Relaxed structures: Fm-3m Al(111) on Fm-3m Na2S(111)

19 cells of Al(111) on 7 of Na2S(111), with [5-3-2] along [2-31]; the film is strained by −1.2% and −1.2% in the plane and +1.1% along its normal. The learned potential PET-MAD placed the film on the substrate, for up to three pairs of terminations. DFT then relaxed up to 6 Å on each side of the interface, with the rest of the substrate held and the rest of the film rigid, and the same atoms of each slab alone.

The interface (Al114Na70S35), relaxed in r2SCAN+rVV10:
219
Lattice="-2.2896 11.8969 0 -9.1583 -7.9313 0 0 0 44.8" pbc="T T F"
Na -9.153 -2.644 6.81
Na -4.574 -2.644 6.81
Na -6.864 1.322 6.81
Na -2.284 1.322 6.81
Na -9.153 5.288 6.81
Na -4.574 5.288 6.81
Na -2.284 9.253 6.81
S -9.151 -5.286 7.663
S -6.861 -1.32 7.663
S -2.282 -1.32 7.663
S -9.151 2.645 7.663
S -4.571 2.645 7.663
S -6.861 6.611 7.663
S -2.282 6.611 7.663
Na -6.858 -3.96 8.64
Na -9.147 0.006 8.64
Na -4.568 0.006 8.64
Na -11.437 3.972 8.64
Na -6.858 3.972 8.64
Na -2.278 3.972 8.64
Na -4.568 7.937 8.64
Na -9.164 -5.291 10.492
Na -6.875 -1.325 10.492
Na -2.296 -1.325 10.492
Na -9.164 2.64 10.492
Na -4.585 2.64 10.492
Na -6.875 6.606 10.492
Na -2.296 6.606 10.492
S -6.869 -3.966 11.424
S -9.158 0 11.424
S -4.579 0 11.424
S 0 0 11.424
S -6.869 3.966 11.424
S -2.29 3.966 11.424
S -4.579 7.931 11.424
Na -9.158 -2.644 12.359
Na -4.579 -2.644 12.359
Na -6.869 1.322 12.359
Na -2.29 1.322 12.359
Na -9.158 5.287 12.359
Na -4.579 5.287 12.359
Na -2.29 9.253 12.359
Na -6.869 -3.966 14.228
Na -9.158 0 14.228
Na -4.579 0 14.228
Na 0 0 14.228
Na -6.869 3.966 14.228
Na -2.29 3.966 14.228
Na -4.579 7.931 14.228
S -9.158 -2.644 15.163
S -4.579 -2.644 15.163
S -6.869 1.322 15.163
S -2.29 1.322 15.163
S -9.158 5.287 15.163
S -4.579 5.287 15.163
S -2.29 9.253 15.163
Na -9.158 -5.288 16.098
Na -6.869 -1.322 16.098
Na -2.29 -1.322 16.098
Na -9.158 2.644 16.098
Na -4.579 2.644 16.098
Na -6.869 6.609 16.098
Na -2.29 6.609 16.098
Na -9.158 -2.644 17.967
Na -4.579 -2.644 17.967
Na -6.869 1.322 17.967
Na -2.29 1.322 17.967
Na -9.158 5.287 17.967
Na -4.579 5.287 17.967
Na -2.29 9.253 17.967
S -6.867 -1.36 18.877
S -2.258 -1.305 18.877
S -9.194 2.66 18.877
S -4.549 2.666 18.877
S -6.901 6.629 18.877
S -2.292 6.572 18.878
S -9.16 -5.288 19.067
Na -9.163 -0.014 19.745
Na -4.568 0.004 19.745
Na -6.882 3.975 19.745
Na -4.581 7.932 19.771
Na -6.869 -3.981 19.879
Na -0.016 0.005 19.88
Na -2.28 3.974 19.879
Na -6.836 -1.269 21.665
Na -2.315 -1.345 21.686
Na -9.136 2.581 21.664
Na -4.654 2.65 21.663
Na -6.846 6.602 21.686
Na -2.306 6.635 21.687
Na -9.164 -5.29 22.046
S -9.141 0.009 22.44
S -4.608 0.014 22.438
S -6.879 3.939 22.44
S -4.586 7.93 22.478
S -6.788 -4.058 22.98
S -0.131 -0.033 22.979
S -2.264 4.086 22.98
Na -4.389 -2.502 23.595
Na -9.011 -2.369 23.618
Na -6.875 1.32 23.558
Na -2.616 1.319 23.615
Na -9.006 5.007 23.622
Na -4.814 5.388 23.6
Na -2.271 9.008 23.595
Al -6.59 -4.293 25.425
Al -0.451 -0.111 25.424
Al -2.175 4.38 25.424
Al -9.176 -5.286 26.367
Al -5.929 -1.753 26.431
Al -3.184 -0.875 26.372
Al -7.994 0.132 26.431
Al -5.301 0.944 26.438
Al -10.029 2.027 26.426
Al -7.357 2.874 26.436
Al -4.701 3.678 26.439
Al -6.851 5.621 26.395
Al -1.476 7.143 26.389
Al -8.595 -2.648 26.527
Al -2.591 1.812 26.527
Al -9.476 4.771 26.533
Al -4.08 6.374 26.461
Al -6.201 8.252 26.457
Al -3.512 9.138 26.456
Al -7.601 -5.598 28.746
Al -4.353 -2.079 28.744
Al -1.692 -1.22 28.731
Al -1.081 1.461 28.75
Al -2.533 6.048 28.744
Al -7.258 7.102 28.748
Al -1.947 8.772 28.748
Al -9.669 -3.763 28.754
Al -6.986 -2.925 28.77
Al -9.058 -1.034 28.766
Al -6.404 -0.199 28.764
Al -3.74 0.633 28.769
Al -8.444 1.687 28.767
Al -5.795 2.514 28.767
Al -3.14 3.372 28.767
Al -10.514 3.549 28.766
Al -7.844 4.405 28.776
Al -5.194 5.227 28.763
Al -4.589 7.938 28.788
Al -8.692 -6.806 31.072
Al -8.089 -4.093 31.072
Al -5.438 -3.258 31.072
Al -10.138 -2.214 31.072
Al -7.487 -1.379 31.072
Al -4.836 -0.544 31.072
Al -2.185 0.291 31.072
Al -9.535 0.499 31.072
Al -6.884 1.334 31.072
Al -4.233 2.169 31.072
Al -1.582 3.004 31.072
Al -8.933 3.212 31.072
Al -6.282 4.047 31.072
Al -3.631 4.882 31.072
Al -8.33 5.926 31.072
Al -5.679 6.761 31.072
Al -3.028 7.596 31.072
Al -5.077 9.474 31.072
Al -2.426 10.309 31.072
Al -9.174 -5.275 33.395
Al -6.523 -4.441 33.395
Al -8.571 -2.562 33.395
Al -5.92 -1.727 33.395
Al -3.269 -0.892 33.395
Al -0.618 -0.057 33.395
Al -7.969 0.151 33.395
Al -5.318 0.986 33.395
Al -2.667 1.821 33.395
Al -10.018 2.03 33.395
Al -7.366 2.865 33.395
Al -4.715 3.7 33.395
Al -2.064 4.534 33.395
Al -9.415 4.743 33.395
Al -6.764 5.578 33.395
Al -4.113 6.413 33.395
Al -1.462 7.248 33.395
Al -6.161 8.291 33.395
Al -3.51 9.126 33.395
Al -7.603 -5.628 35.71
Al -9.652 -3.749 35.71
Al -7.001 -2.914 35.71
Al -4.35 -2.08 35.71
Al -1.699 -1.245 35.71
Al -9.05 -1.036 35.71
Al -6.398 -0.201 35.71
Al -3.747 0.634 35.71
Al -1.096 1.469 35.71
Al -8.447 1.677 35.71
Al -5.796 2.512 35.71
Al -3.145 3.347 35.71
Al -10.495 3.556 35.71
Al -7.845 4.391 35.71
Al -5.193 5.226 35.71
Al -2.542 6.06 35.71
Al -7.242 7.104 35.71
Al -4.591 7.939 35.71
Al -1.94 8.774 35.71
Al -8.69 -6.817 38.046
Al -8.087 -4.104 38.046
Al -5.436 -3.269 38.046
Al -10.136 -2.226 38.046
Al -7.485 -1.391 38.046
Al -4.834 -0.556 38.046
Al -2.183 0.279 38.046
Al -9.534 0.488 38.046
Al -6.882 1.323 38.046
Al -4.231 2.157 38.046
Al -1.58 2.992 38.046
Al -8.931 3.201 38.046
Al -6.28 4.036 38.046
Al -3.629 4.871 38.046
Al -8.328 5.914 38.046
Al -5.677 6.749 38.046
Al -3.026 7.584 38.046
Al -5.075 9.463 38.046
Al -2.424 10.297 38.046

The strained slab of Fm-3m Al(111) alone (Al114), relaxed in r2SCAN+rVV10:
114
Lattice="-2.2896 11.8969 0 -9.1583 -7.9313 0 0 0 25.6" pbc="T T F"
Al -9.181 -5.283 6.987
Al -6.53 -4.448 6.987
Al -8.578 -2.57 6.987
Al -5.927 -1.735 6.987
Al -3.276 -0.9 6.987
Al -0.625 -0.065 6.987
Al -7.976 0.143 6.987
Al -5.324 0.978 6.987
Al -2.673 1.813 6.987
Al -10.024 2.022 6.987
Al -7.373 2.857 6.987
Al -4.722 3.692 6.987
Al -2.071 4.527 6.987
Al -9.421 4.735 6.987
Al -6.771 5.57 6.987
Al -4.119 6.405 6.987
Al -1.468 7.24 6.987
Al -6.168 8.283 6.987
Al -3.517 9.118 6.987
Al -7.611 -5.634 9.323
Al -9.659 -3.756 9.323
Al -7.008 -2.921 9.323
Al -4.357 -2.086 9.323
Al -1.706 -1.251 9.323
Al -9.057 -1.042 9.323
Al -6.406 -0.207 9.323
Al -3.755 0.627 9.323
Al -1.104 1.462 9.323
Al -8.454 1.671 9.323
Al -5.803 2.506 9.323
Al -3.152 3.341 9.323
Al -10.503 3.55 9.323
Al -7.852 4.384 9.323
Al -5.201 5.219 9.323
Al -2.55 6.054 9.323
Al -7.249 7.098 9.323
Al -4.598 7.933 9.323
Al -1.947 8.768 9.323
Al -8.697 -6.815 11.639
Al -8.095 -4.101 11.639
Al -5.444 -3.266 11.639
Al -10.143 -2.223 11.639
Al -7.492 -1.388 11.639
Al -4.841 -0.553 11.639
Al -2.19 0.282 11.639
Al -9.541 0.49 11.639
Al -6.89 1.325 11.639
Al -4.239 2.16 11.639
Al -1.587 2.995 11.639
Al -8.938 3.204 11.639
Al -6.287 4.039 11.639
Al -3.636 4.874 11.639
Al -8.336 5.917 11.639
Al -5.685 6.752 11.639
Al -3.034 7.587 11.639
Al -5.082 9.465 11.639
Al -2.431 10.3 11.639
Al -9.179 -5.284 13.962
Al -6.528 -4.449 13.962
Al -8.577 -2.571 13.962
Al -5.926 -1.736 13.962
Al -3.275 -0.901 13.962
Al -0.623 -0.066 13.962
Al -7.974 0.143 13.962
Al -5.323 0.977 13.962
Al -2.672 1.812 13.962
Al -10.023 2.021 13.962
Al -7.372 2.856 13.962
Al -4.721 3.691 13.962
Al -2.069 4.526 13.962
Al -9.42 4.734 13.962
Al -6.769 5.569 13.962
Al -4.118 6.404 13.962
Al -1.467 7.239 13.962
Al -6.167 8.283 13.962
Al -3.516 9.117 13.962
Al -7.609 -5.637 16.277
Al -9.657 -3.758 16.277
Al -7.006 -2.923 16.277
Al -4.355 -2.088 16.277
Al -1.704 -1.253 16.277
Al -9.055 -1.045 16.277
Al -6.404 -0.21 16.277
Al -3.753 0.625 16.277
Al -1.102 1.46 16.277
Al -8.452 1.669 16.277
Al -5.801 2.503 16.277
Al -3.15 3.338 16.277
Al -10.501 3.547 16.277
Al -7.85 4.382 16.277
Al -5.199 5.217 16.277
Al -2.547 6.052 16.277
Al -7.247 7.095 16.277
Al -4.596 7.93 16.277
Al -1.945 8.765 16.277
Al -8.695 -6.826 18.613
Al -8.093 -4.113 18.613
Al -5.442 -3.278 18.613
Al -10.141 -2.234 18.613
Al -7.49 -1.399 18.613
Al -4.839 -0.565 18.613
Al -2.188 0.27 18.613
Al -9.539 0.479 18.613
Al -6.888 1.314 18.613
Al -4.237 2.149 18.613
Al -1.586 2.984 18.613
Al -8.936 3.192 18.613
Al -6.285 4.027 18.613
Al -3.634 4.862 18.613
Al -8.334 5.906 18.613
Al -5.683 6.74 18.613
Al -3.031 7.575 18.613
Al -5.08 9.454 18.613
Al -2.429 10.289 18.613
